Relaxed surfaces of Co12Pt17 (I-43m)

Miller indices refer to the conventional cell with roughly a = 9.3 Å. A slab's termination, or an adsorbate's site, needn't be the most stable one. Unless it was free, the lattice is the bulk crystal's, which may come from another functional.

A (100) slab (36 Co and 51 Pt atoms, net moment 95.4 μB), relaxed in r2SCAN:
87
Lattice="9.2683 0 0 0 9.2683 0 0 0 27.6938" pbc="T T F"
Co 0.833 0.833 7.286
Co 8.435 8.435 7.286
Pt 2.977 2.977 7.8
Pt 6.291 6.291 7.8
Pt 3.375 0.38 7.976
Pt 0.38 3.375 7.976
Pt 8.888 5.893 7.976
Pt 5.893 8.888 7.976
Co 5.375 2.119 8.339
Co 7.15 3.893 8.339
Co 2.119 5.375 8.339
Co 3.893 7.15 8.339
Pt 7.861 1.407 8.593
Pt 1.407 7.861 8.593
Pt 4.634 4.634 9.062
Pt 1.299 1.299 9.635
Pt 7.97 7.97 9.635
Co 3.791 2.089 10.073
Co 2.089 3.791 10.073
Co 7.18 5.477 10.073
Co 5.477 7.18 10.073
Pt 6.016 0.379 10.593
Pt 8.889 3.252 10.593
Pt 0.379 6.016 10.593
Pt 3.252 8.889 10.593
Pt 6.165 3.103 10.703
Pt 3.103 6.165 10.703
Co 8.436 0.832 11.251
Co 0.832 8.436 11.251
Co 3.806 3.806 11.759
Co 5.462 5.462 11.759
Pt 1.571 1.571 12.307
Pt 7.697 7.697 12.307
Pt 4.29 1.354 12.495
Pt 1.354 4.29 12.495
Pt 7.914 4.978 12.495
Pt 4.978 7.914 12.495
Co 6.741 0.823 13.01
Co 8.446 2.527 13.01
Co 0.823 6.741 13.01
Co 2.527 8.446 13.01
Pt 5.997 3.271 13.478
Pt 3.271 5.997 13.478
Pt 0 0 13.847
Pt 3.271 3.271 14.216
Pt 5.997 5.997 14.216
Co 2.527 0.823 14.684
Co 0.823 2.527 14.684
Co 8.446 6.741 14.684
Co 6.741 8.446 14.684
Pt 4.978 1.354 15.199
Pt 7.914 4.29 15.199
Pt 1.354 4.978 15.199
Pt 4.29 7.914 15.199
Pt 7.697 1.571 15.386
Pt 1.571 7.697 15.386
Co 5.462 3.806 15.934
Co 3.806 5.462 15.934
Co 0.832 0.832 16.442
Co 8.436 8.436 16.442
Pt 3.103 3.103 16.991
Pt 6.165 6.165 16.991
Pt 3.252 0.379 17.101
Pt 0.379 3.252 17.101
Pt 8.889 6.016 17.101
Pt 6.016 8.889 17.101
Co 5.477 2.089 17.621
Co 7.18 3.791 17.621
Co 2.089 5.477 17.621
Co 3.791 7.18 17.621
Pt 7.97 1.299 18.058
Pt 1.299 7.97 18.058
Pt 4.634 4.634 18.632
Pt 1.407 1.407 19.101
Pt 7.861 7.861 19.101
Co 3.893 2.119 19.355
Co 2.119 3.893 19.355
Co 7.15 5.375 19.355
Co 5.375 7.15 19.355
Pt 5.893 0.38 19.718
Pt 8.888 3.375 19.718
Pt 0.38 5.893 19.718
Pt 3.375 8.888 19.718
Pt 6.291 2.977 19.893
Pt 2.977 6.291 19.893
Co 8.435 0.833 20.407
Co 0.833 8.435 20.407

A (110) slab (24 Co and 34 Pt atoms, net moment 62.5 μB), relaxed in r2SCAN:
58
Lattice="8.0266 0 0 -2.6755 7.5676 0 0 0 25.8814" pbc="T T F"
Pt 7.166 2.302 7.203
Pt -0.219 7.524 7.203
Co 3.142 2.397 7.395
Co 1.213 3.761 7.395
Pt 5.128 0.373 7.516
Pt -1.358 4.959 7.516
Pt 3.559 5.033 7.473
Pt 5.107 7.223 7.721
Co 5.133 3.057 8.389
Co 1.171 5.858 8.389
Co 1.167 1.651 8.516
Co 5.101 5.149 9.592
Co 3.154 6.525 9.592
Pt 3.622 1.187 9.684
Pt 6.673 1.345 9.672
Pt -0.089 3.811 9.684
Pt 2.664 3.767 9.679
Pt -0.957 6.74 9.672
Co 1.24 1.753 10.845
Co 5.128 3.087 10.814
Co 1.201 5.864 10.814
Pt 5.199 0.336 11.749
Pt -1.416 5.014 11.749
Pt 5.195 7.346 11.669
Pt 3.608 5.103 11.825
Co 3.219 2.441 12.003
Co 1.228 3.849 12.003
Pt 7.133 2.338 12.208
Pt -0.174 7.504 12.208
Pt 5.177 3.72 13.673
Pt 1.782 6.121 13.673
Co 6.579 0.065 13.879
Co -2.132 6.224 13.879
Pt 3.935 1.23 14.132
Pt 0.933 1.319 14.056
Pt -0.152 4.12 14.132
Pt 2.519 3.562 14.212
Co 3.915 5.537 15.036
Co 6.552 2.08 15.067
Co -0.223 6.871 15.067
Pt 5.262 0.027 16.197
Pt 4.395 2.956 16.209
Pt -1.729 4.97 16.197
Pt 1.322 5.129 16.209
Pt 5.34 7.551 16.203
Co 2.425 1.365 16.289
Co 0.479 2.741 16.289
Co 3.843 5.435 17.365
Co 6.522 2.074 17.493
Co -0.218 6.841 17.493
Pt 2.432 3.439 18.16
Pt 0.883 1.249 18.408
Pt 3.993 1.175 18.366
Pt -0.223 4.157 18.366
Co 5.817 6.181 18.486
Co 3.888 7.545 18.486
Pt 5.132 3.74 18.678
Pt 1.815 6.086 18.678

A (211) slab (36 Co and 51 Pt atoms, net moment 95.6 μB), relaxed in r2SCAN with the first 34 atoms held:
87
Lattice="8.0266 0 0 0 13.1074 0 0 0 25.2431" pbc="T T F"
Pt 1.764 2.554 10.462
Pt 1.764 10.554 10.462
Co 5.859 2.374 10.566
Co 5.859 10.733 10.566
Co 3.183 6.554 10.894
Pt 7.115 6.554 11.101
Co 7.766 1.206 11.24
Co 7.766 11.901 11.24
Pt 5.157 4.631 11.661
Pt 5.157 8.476 11.661
Pt 7.832 4 11.847
Pt 7.832 9.108 11.847
Pt 2.638 0 11.936
Pt 5.351 0 11.936
Co 3.89 2.374 11.958
Co 3.89 10.733 11.958
Pt 2.481 4.476 12.301
Pt 2.481 8.631 12.301
Pt 1.3 2.078 13.136
Pt 1.3 11.03 13.136
Pt 6.255 2.215 13.215
Pt 0.904 6.554 13.162
Pt 6.255 10.892 13.215
Co 7.766 0 13.329
Pt 3.976 6.554 13.321
Co 6.565 5.386 13.653
Co 6.565 7.722 13.653
Co 3.89 1.206 13.981
Co 3.89 11.901 13.981
Pt 4.44 4 14.246
Pt 4.44 9.108 14.246
Co 0.508 4.18 14.349
Co 0.508 8.928 14.349
Co 5.859 0 14.678
Co 1.443 0 7.168
Pt 4.041 0 7.569
Co 4.975 5.433 7.591
Co 4.975 7.675 7.591
Pt 2.523 2.168 7.881
Pt 2.523 10.939 7.881
Pt 5.222 2.375 8.085
Pt 5.222 10.732 8.085
Co 1.132 4.263 8.212
Co 1.132 8.844 8.212
Pt 2.631 6.554 8.299
Pt 7.958 6.554 8.326
Pt 7.878 2.091 8.515
Pt 7.878 11.016 8.515
Pt 6.626 4.403 9.189
Pt 6.626 8.704 9.189
Pt 6.26 0 9.319
Pt 3.639 4.27 9.404
Pt 3.639 8.837 9.404
Pt 1.23 0 9.598
Co 5.124 6.554 9.648
Co 3.864 1.184 9.862
Co 3.864 11.923 9.862
Co 1.234 5.349 10.242
Co 1.234 7.759 10.242
Pt 1.81 0 14.902
Co 2.443 5.353 15.058
Co 2.443 7.755 15.058
Pt 7.778 1.84 15.373
Pt 7.778 11.267 15.373
Pt 2.437 2.611 15.525
Pt 2.437 10.497 15.525
Co 6.523 4.1 15.679
Co 6.523 9.007 15.679
Pt 0.109 6.554 15.784
Pt 5.387 6.554 15.799
Pt 5.067 1.976 16.161
Pt 5.067 11.132 16.161
Pt 4.049 4.493 16.964
Pt 4.049 8.615 16.964
Pt 1.153 4.35 17.134
Co 2.568 6.554 17.111
Pt 1.153 8.757 17.134
Pt 3.394 0 17.214
Pt 6.738 0 17.196
Co 1.097 1.18 17.386
Co 1.097 11.927 17.386
Co 6.717 5.246 17.623
Co 6.717 7.862 17.623
Pt 7.105 2.723 17.805
Pt 7.105 10.385 17.805
Co 3.16 2.378 17.936
Co 3.16 10.729 17.936
